Relaxed surfaces of BiAs3V4O20 (P-4)

Miller indices refer to the conventional cell with roughly a = 8.8 Å, c = 4.3 Å. A slab's termination, or an adsorbate's site, needn't be the most stable one. Unless it was free, the lattice is the bulk crystal's, which may come from another functional.

A (001) slab (9 As, 3 Bi, 60 O and 12 V atoms), relaxed in r2SCAN+rVV10 with the first 36 atoms held:
84
Lattice="8.7469 0 0 0 8.7469 0 0 0 29.0859" pbc="T T F"
V 2.232 2.247 11.641
O 6.478 2.259 11.571
O 2.269 6.488 11.571
V 6.515 6.5 11.641
V 6.5 2.232 13.154
O 2.259 2.269 13.225
V 2.247 6.515 13.154
O 6.488 6.478 13.225
O 7.305 0.596 13.335
O 1.442 8.151 13.335
O 4.906 1.286 13.577
O 8.146 3.1 13.604
O 5.597 3.805 13.551
O 3.15 4.942 13.551
O 0.601 5.647 13.604
O 3.841 7.461 13.577
Bi 0 0 14.543
As 4.373 0 14.535
As 4.373 4.373 14.543
As 0 4.373 14.551
O 3.1 0.601 15.482
O 3.805 3.15 15.535
O 1.286 3.841 15.509
O 7.461 4.906 15.509
O 4.942 5.597 15.535
O 5.647 8.146 15.482
O 0.596 1.442 15.751
O 8.151 7.305 15.751
V 2.232 2.247 15.932
O 6.478 2.259 15.861
O 2.269 6.488 15.861
V 6.515 6.5 15.932
V 6.5 2.232 17.445
V 2.247 6.515 17.445
O 2.259 2.269 17.515
O 6.488 6.478 17.515
O 6.429 2.358 7.248
O 2.318 6.389 7.248
V 6.488 2.244 8.795
V 2.259 6.503 8.795
O 7.34 0.596 8.904
O 1.407 8.151 8.904
O 4.888 1.29 9.219
O 5.619 3.852 9.237
O 3.128 4.895 9.237
O 3.859 7.456 9.219
O 8.174 3.09 9.268
O 0.573 5.657 9.268
Bi 0 0 10.157
As 4.373 0 10.177
As 0 4.373 10.207
As 4.373 4.373 10.218
O 3.082 0.608 11.102
O 5.665 8.139 11.102
O 3.801 3.131 11.196
O 1.293 3.822 11.159
O 7.454 4.925 11.159
O 4.946 5.616 11.196
O 0.623 1.419 11.397
O 8.124 7.328 11.397
O 7.328 0.623 17.689
O 1.419 8.124 17.689
O 4.925 1.293 17.927
O 5.616 3.801 17.889
O 3.131 4.946 17.889
O 3.822 7.454 17.927
O 8.139 3.082 17.984
O 0.608 5.665 17.984
Bi 0 0 18.929
As 4.373 0 18.878
As 0 4.373 18.909
As 4.373 4.373 18.868
O 3.09 0.573 19.818
O 3.852 3.128 19.849
O 4.895 5.619 19.849
O 5.657 8.174 19.818
O 1.29 3.859 19.867
O 7.456 4.888 19.867
O 0.596 1.407 20.182
O 8.151 7.34 20.182
V 2.244 2.259 20.291
V 6.503 6.488 20.291
O 2.358 2.318 21.838
O 6.389 6.429 21.838

A (100) slab (12 As, 4 Bi, 80 O and 16 V atoms), relaxed in r2SCAN+rVV10 with the first 60 atoms held:
112
Lattice="8.5812 0 0 0 8.7469 0 0 0 32.0539" pbc="T T F"
As 2.137 0 11.653
As 6.428 0 11.653
As 2.145 4.373 11.653
As 6.436 4.373 11.653
O 3.137 3.15 12.222
O 7.428 3.15 12.222
O 1.18 7.461 12.186
O 5.47 7.461 12.186
O 3.084 0.601 12.927
O 7.375 0.601 12.927
O 1.153 4.942 12.877
O 5.444 4.942 12.877
V 3.534 2.247 13.795
V 7.825 2.247 13.795
O 0.827 2.269 13.768
O 5.118 2.269 13.768
V 0.756 6.515 13.78
O 3.464 6.488 13.758
V 5.047 6.515 13.78
O 7.754 6.488 13.758
O 0.937 8.151 14.585
O 5.228 8.151 14.585
O 3.111 3.841 14.741
O 7.402 3.841 14.741
O 3.354 1.442 15.431
O 7.644 1.442 15.431
O 1.207 5.647 15.426
O 5.497 5.647 15.426
Bi 2.145 0 16.027
Bi 6.436 0 16.027
As 2.153 4.373 16.027
As 6.444 4.373 16.027
O 1.207 3.1 16.628
O 5.497 3.1 16.628
O 3.354 7.305 16.623
O 7.644 7.305 16.623
O 3.111 4.906 17.313
O 7.402 4.906 17.313
O 0.937 0.596 17.469
O 5.228 0.596 17.469
V 0.756 2.232 18.274
V 5.047 2.232 18.274
O 3.464 2.259 18.295
O 7.754 2.259 18.295
O 0.827 6.478 18.286
V 3.534 6.5 18.259
O 5.118 6.478 18.286
V 7.825 6.5 18.259
O 3.084 8.146 19.127
O 7.375 8.146 19.127
O 1.153 3.805 19.177
O 5.444 3.805 19.177
O 3.137 5.597 19.832
O 7.428 5.597 19.832
O 1.18 1.286 19.868
O 5.47 1.286 19.868
As 2.137 0 20.4
As 6.428 0 20.4
As 2.145 4.373 20.4
As 6.436 4.373 20.4
Bi 7.335 0.768 7.641
O 1.274 2.221 7.812
As 5.754 5.035 7.789
O 2.851 6.596 7.778
O 5.289 3.406 8.049
O 7.412 7.51 7.962
O 1.192 0.859 8.281
O 2.664 5.314 8.377
O 5.422 0.873 8.5
O 7.331 5.037 8.561
O 5.045 6.275 9.225
O 7.787 2.16 9.42
V 4.938 2.203 9.526
V 3.396 6.555 9.471
V 7.807 6.565 9.462
V 0.849 2.232 9.56
O 3.339 2.183 9.586
O 0.805 6.608 9.557
O 1.17 3.802 10.384
O 3.104 8.145 10.382
O 7.388 8.213 10.393
O 5.412 3.765 10.495
O 1.111 1.179 11.033
O 3.143 5.542 10.999
O 5.428 1.242 11.11
O 7.38 5.638 11.091
O 1.138 7.505 20.944
O 3.089 3.109 20.963
O 5.401 7.568 21.021
O 7.434 3.205 21.055
O 1.121 4.982 21.559
O 3.097 0.534 21.661
O 7.395 0.602 21.672
O 5.46 4.945 21.67
O 5.095 2.139 22.497
V 0.648 6.544 22.528
V 5.14 6.515 22.494
O 7.629 6.564 22.468
V 3.516 2.182 22.592
V 7.687 2.191 22.583
O 3.497 6.586 22.634
O 0.755 2.472 22.829
O 3.04 3.71 23.492
O 1.131 7.874 23.554
O 6.955 3.433 23.677
O 5.483 7.888 23.773
O 0.999 5.341 24.005
O 3.121 1.237 24.092
O 5.565 6.526 24.242
O 7.141 2.15 24.276
As 1.464 3.712 24.265
Bi 3.044 7.979 24.413

A (001) slab (15 As, 5 Bi, 100 O and 20 V atoms), relaxed in r2SCAN+rVV10 with the first 52 atoms held:
140
Lattice="8.7469 0 0 0 8.7469 0 0 0 37.6671" pbc="T T F"
O 3.1 0.601 15.482
O 3.805 3.15 15.535
O 1.286 3.841 15.509
O 7.461 4.906 15.509
O 4.942 5.597 15.535
O 5.647 8.146 15.482
O 0.596 1.442 15.751
O 8.151 7.305 15.751
V 2.232 2.247 15.932
O 6.478 2.259 15.861
O 2.269 6.488 15.861
V 6.515 6.5 15.932
V 6.5 2.232 17.445
V 2.247 6.515 17.445
O 2.259 2.269 17.515
O 6.488 6.478 17.515
O 7.305 0.596 17.625
O 1.442 8.151 17.625
O 5.597 3.805 17.841
O 3.15 4.942 17.841
O 4.906 1.286 17.868
O 8.146 3.1 17.895
O 0.601 5.647 17.895
O 3.841 7.461 17.868
Bi 0 0 18.834
As 4.373 0 18.826
As 0 4.373 18.841
As 4.373 4.373 18.834
O 3.1 0.601 19.772
O 3.805 3.15 19.826
O 1.286 3.841 19.799
O 7.461 4.906 19.799
O 4.942 5.597 19.826
O 5.647 8.146 19.772
O 0.596 1.442 20.042
O 8.151 7.305 20.042
V 2.232 2.247 20.222
O 6.478 2.259 20.152
O 2.269 6.488 20.152
V 6.515 6.5 20.222
V 6.5 2.232 21.735
V 2.247 6.515 21.735
O 2.259 2.269 21.806
O 6.488 6.478 21.806
O 7.305 0.596 21.916
O 1.442 8.151 21.916
O 5.597 3.805 22.132
O 3.15 4.942 22.132
O 4.906 1.286 22.158
O 8.146 3.1 22.185
O 0.601 5.647 22.185
O 3.841 7.461 22.158
O 6.411 2.376 7.268
O 2.336 6.371 7.268
V 6.479 2.252 8.813
V 2.268 6.495 8.813
O 7.333 0.599 8.902
O 1.414 8.148 8.902
O 4.884 1.292 9.237
O 3.863 7.455 9.237
O 8.171 3.092 9.281
O 5.616 3.854 9.271
O 3.131 4.893 9.271
O 0.576 5.655 9.281
Bi 0 0 10.143
As 4.373 0 10.196
As 0 4.373 10.221
As 4.373 4.373 10.26
O 3.077 0.605 11.116
O 5.67 8.142 11.116
O 3.793 3.128 11.23
O 1.289 3.817 11.175
O 7.458 4.93 11.175
O 4.954 5.619 11.23
O 0.616 1.41 11.397
O 8.131 7.337 11.397
O 6.482 2.26 11.57
O 2.265 6.487 11.57
V 2.216 2.238 11.661
V 6.53 6.509 11.661
O 2.231 2.249 13.245
V 6.501 2.231 13.151
V 2.246 6.516 13.151
O 6.516 6.498 13.245
O 7.31 0.6 13.332
O 1.437 8.147 13.332
O 5.596 3.806 13.547
O 3.151 4.941 13.547
O 4.904 1.282 13.569
O 8.146 3.105 13.598
O 0.601 5.642 13.598
O 3.843 7.465 13.569
Bi 0 0 14.544
As 4.373 0 14.534
As 4.373 4.373 14.542
As 0 4.373 14.551
Bi 0 0 23.124
As 4.373 0 23.116
As 0 4.373 23.133
As 4.373 4.373 23.125
O 3.105 0.601 24.07
O 3.806 3.151 24.12
O 1.282 3.843 24.098
O 7.465 4.904 24.098
O 4.941 5.596 24.12
O 5.642 8.146 24.07
O 0.6 1.437 24.335
O 8.147 7.31 24.335
O 6.498 2.231 24.422
O 2.249 6.516 24.422
V 2.231 2.246 24.516
V 6.516 6.501 24.516
V 6.509 2.216 26.006
V 2.238 6.53 26.006
O 2.26 2.265 26.098
O 6.487 6.482 26.098
O 7.337 0.616 26.27
O 1.41 8.131 26.27
O 5.619 3.793 26.438
O 3.128 4.954 26.438
O 4.93 1.289 26.492
O 3.817 7.458 26.492
O 8.142 3.077 26.551
O 0.605 5.67 26.551
As 4.373 0 27.446
As 4.373 4.373 27.407
Bi 0 0 27.524
As 0 4.373 27.471
O 3.092 0.576 28.386
O 3.854 3.131 28.396
O 1.292 3.863 28.43
O 7.455 4.884 28.43
O 4.893 5.616 28.396
O 5.655 8.171 28.386
O 0.599 1.414 28.765
O 8.148 7.333 28.765
V 2.252 2.268 28.854
V 6.495 6.479 28.854
O 2.376 2.336 30.4
O 6.371 6.411 30.4
